Relaxed structures: P63/m Ba4Ta2O9(0001) on P-3m1 SnS2(0001)

2 cells of Ba4Ta2O9(0001) on 6 of SnS2(0001), with [11-20] along [1-100]; the film is strained by +4.6% and +4.6% in the plane and −5.1% along its normal. The learned potential PET-MAD placed the film on the substrate, for up to three pairs of terminations. DFT then relaxed up to 6 Å on each side of the interface, with the rest of the substrate held and the rest of the film rigid, and the same atoms of each slab alone.

The interface (24 Ba, 54 O, 48 S, 24 Sn and 12 Ta atoms), relaxed in r2SCAN+rVV10:
162
Lattice="0 6.3461 0 -10.9918 0 0 0 0 60.48" pbc="T T F"
S -9.158 1.06 7.201
S -5.494 1.06 7.201
S -1.83 1.06 7.201
S -10.99 4.234 7.201
S -7.326 4.234 7.201
S -3.662 4.234 7.201
Sn -10.99 0.003 8.665
Sn -7.326 0.003 8.665
Sn -3.662 0.003 8.665
Sn -9.158 3.176 8.665
Sn -5.494 3.176 8.665
Sn -1.83 3.176 8.665
S -7.328 2.118 10.128
S -3.664 2.118 10.128
S 0 2.118 10.128
S -9.16 5.291 10.128
S -5.496 5.291 10.128
S -1.832 5.291 10.128
S -9.16 1.058 13.126
S -5.496 1.058 13.126
S -1.832 1.058 13.126
S -7.328 4.231 13.126
S -3.664 4.231 13.126
S 0 4.231 13.126
Sn -7.328 0 14.589
Sn -3.664 0 14.589
Sn 0 0 14.589
Sn -9.16 3.173 14.589
Sn -5.496 3.173 14.589
Sn -1.832 3.173 14.589
S -7.328 2.115 16.053
S -3.664 2.115 16.053
S 0 2.115 16.053
S -9.16 5.288 16.053
S -5.496 5.288 16.053
S -1.832 5.288 16.053
S -9.16 1.058 19.054
S -5.496 1.058 19.054
S -1.832 1.058 19.054
S -7.328 4.231 19.054
S -3.664 4.231 19.054
S 0 4.231 19.054
Sn -7.328 0 20.517
Sn -3.664 0 20.517
Sn 0 0 20.517
Sn -9.16 3.173 20.517
Sn -5.496 3.173 20.517
Sn -1.832 3.173 20.517
S -7.328 2.115 21.981
S -3.664 2.115 21.981
S 0 2.115 21.981
S -9.16 5.288 21.981
S -5.496 5.288 21.981
S -1.832 5.288 21.981
S -1.827 1.038 24.941
S -9.126 1.084 25.006
S -5.521 1.084 24.998
S -10.958 4.23 24.952
S -3.689 4.23 24.96
S -7.323 4.278 25.013
Sn -1.824 3.163 26.349
Sn -3.683 0.001 26.402
Sn -10.965 6.341 26.403
Sn -7.321 0.029 26.524
Sn -9.129 3.203 26.468
Sn -5.52 3.197 26.469
S -3.646 2.123 27.873
S -0.011 2.129 27.874
S -9.187 5.303 27.948
S -5.462 5.309 27.948
S -1.824 5.266 27.851
S -7.32 2.143 27.974
Ba -1.822 1.021 30.437
O -2.222 3.099 31.705
O -3.314 5.887 31.719
O -10.838 0.476 31.784
O -8.762 2.648 31.795
O -5.162 3.535 31.786
O -7.905 6.154 31.789
Ba -5.591 0.966 32.124
Ba -10.816 4.172 32.255
Ta -9.13 0.987 32.565
Ta -3.593 4.166 32.557
Ba -7.266 4.155 33.701
O -7.607 1.383 34.039
O -4.69 5.246 34.032
O -10.229 2.101 34.093
O -3.903 2.664 34.06
O -2.066 4.609 34.06
O -9.535 5.827 34.077
Ba -1.733 0.978 34.184
Ta -9.067 1.007 35.545
Ta -3.587 4.17 35.533
Ba -5.413 1.003 35.995
Ba -10.909 4.176 35.995
O -10.706 0.466 36.37
O -8.688 2.68 36.359
O -2.321 3.034 36.387
O -5.21 3.639 36.37
O -3.192 5.853 36.359
O -7.817 6.208 36.387
Ba -1.742 1.001 37.956
Ba -7.239 4.174 37.956
O -3.771 1.531 39.538
O -6.662 2.14 39.524
O -0.292 2.495 39.55
O -9.267 4.704 39.538
O -1.166 5.313 39.524
O -5.788 5.668 39.55
Ba -9.071 1.001 39.911
Ba -3.575 4.174 39.911
Ta -5.402 1 40.373
Ta -10.898 4.173 40.373
O -6.916 0.617 41.848
Ba -1.739 1.014 41.848
O -4.989 2.51 41.848
O -9.799 3.064 41.848
O -1.42 3.79 41.848
Ba -7.235 4.187 41.848
O -10.485 5.683 41.848
O -4.303 6.237 41.848
Ta -5.405 1 43.325
Ta -10.901 4.173 43.325
Ba -9.07 0.999 43.78
Ba -3.574 4.172 43.78
O -0.294 2.495 44.147
O -5.79 5.668 44.147
O -3.774 1.534 44.159
O -6.663 2.14 44.175
O -9.27 4.707 44.159
O -1.167 5.313 44.175
Ba -1.745 1.001 45.741
Ba -7.241 4.174 45.741
O -10.706 0.471 47.325
O -8.69 2.686 47.342
O -2.322 3.041 47.302
O -5.21 3.644 47.325
O -3.194 5.859 47.342
O -7.818 6.214 47.302
Ba -5.413 1.009 47.698
Ba -10.909 4.182 47.698
Ta -9.076 1.006 48.159
Ta -3.58 4.179 48.159
Ba -7.224 4.159 49.502
O -7.549 1.426 49.642
O -4.054 2.646 49.62
O -4.742 5.273 49.609
O -9.39 5.835 49.638
O -10.164 2.073 49.697
O -2.113 4.546 49.663
Ba -1.784 0.986 49.971
Ta -9.069 0.966 51.141
Ta -3.633 4.153 51.132
Ba -5.306 0.988 51.399
Ba -0.089 4.117 51.529
O -10.62 0.321 51.924
O -2.415 2.972 51.898
O -3.269 5.811 51.902
O -8.768 2.678 52.047
O -5.344 3.65 51.965
O -7.699 6.228 52.028
Ba -7.292 4.174 53.272

The strained slab of P63/m Ba4Ta2O9(0001) alone (24 Ba, 54 O and 12 Ta atoms), relaxed in r2SCAN+rVV10:
90
Lattice="0 6.3461 0 -10.9918 0 0 0 0 36" pbc="T T F"
Ba -1.804 1.026 6.57
O -2.224 3.081 7.813
O -3.273 5.885 7.822
O -10.856 0.495 7.903
O -5.14 3.537 7.923
O -7.902 6.188 7.946
O -8.793 2.667 7.952
Ba -5.582 0.976 8.356
Ba -10.83 4.181 8.483
Ta -9.138 1.003 8.723
Ta -3.584 4.169 8.708
Ba -7.286 4.174 9.873
O -7.613 1.405 10.192
O -3.906 2.674 10.205
O -2.06 4.607 10.202
O -4.678 5.265 10.158
O -9.546 5.84 10.224
O -10.245 2.115 10.251
Ba -1.724 0.986 10.359
Ta -9.073 1.022 11.701
Ta -3.587 4.181 11.685
Ba -5.416 1.017 12.149
Ba -10.912 4.19 12.149
O -10.709 0.481 12.524
O -8.691 2.694 12.513
O -2.324 3.049 12.541
O -5.213 3.654 12.524
O -3.196 5.867 12.513
O -7.82 6.222 12.541
Ba -1.746 1.015 14.11
Ba -7.242 4.188 14.11
O -3.774 1.546 15.692
O -6.665 2.154 15.678
O -0.296 2.51 15.704
O -9.27 4.719 15.692
O -1.169 5.327 15.678
O -5.792 5.683 15.704
Ba -9.074 1.015 16.065
Ba -3.578 4.188 16.065
Ta -5.405 1.014 16.527
Ta -10.901 4.187 16.527
O -6.919 0.632 18.002
Ba -1.742 1.028 18.002
O -4.992 2.524 18.002
O -9.802 3.078 18.002
O -1.423 3.805 18.002
Ba -7.238 4.201 18.002
O -10.488 5.697 18.002
O -4.306 6.251 18.002
Ta -5.408 1.015 19.479
Ta -10.904 4.188 19.479
Ba -9.073 1.014 19.934
Ba -3.577 4.187 19.934
O -3.777 1.548 20.312
O -6.667 2.154 20.329
O -0.298 2.509 20.301
O -9.273 4.722 20.312
O -1.171 5.327 20.329
O -5.794 5.682 20.301
Ba -1.748 1.016 21.895
Ba -7.244 4.189 21.895
O -10.709 0.485 23.479
O -8.693 2.701 23.495
O -2.325 3.056 23.456
O -5.213 3.658 23.479
O -3.197 5.874 23.495
O -7.821 6.229 23.456
Ba -5.417 1.023 23.852
Ba -10.912 4.196 23.852
Ta -9.079 1.02 24.313
Ta -3.583 4.193 24.313
Ba -7.227 4.173 25.656
O -7.552 1.44 25.796
O -4.057 2.66 25.774
O -2.116 4.561 25.817
O -4.745 5.287 25.763
O -9.393 5.85 25.792
O -10.168 2.087 25.851
Ba -1.787 1 26.125
Ta -9.072 0.981 27.295
Ta -3.637 4.168 27.286
Ba -5.309 1.003 27.552
Ba -0.092 4.131 27.683
O -10.623 0.335 28.078
O -2.418 2.986 28.052
O -5.347 3.664 28.119
O -3.272 5.826 28.055
O -8.771 2.692 28.201
O -7.702 6.242 28.182
Ba -7.295 4.188 29.426
